Relaxed crystal structures

MgC2O4 (P21/c), relaxed in r2SCAN:
{"group": "P2_1/n", "cell": {"a": 5.738, "b": 5.023, "c": 5.378, "beta": 114.34}, "sites": [["Mg", "2a", 0, 0, 0], ["C", "4e", 0.0897, 0.1217, 0.5451], ["O", "4e", 0.1805, 0.2058, 0.3813], ["O", "4e", 0.1305, 0.2177, 0.7732]]}
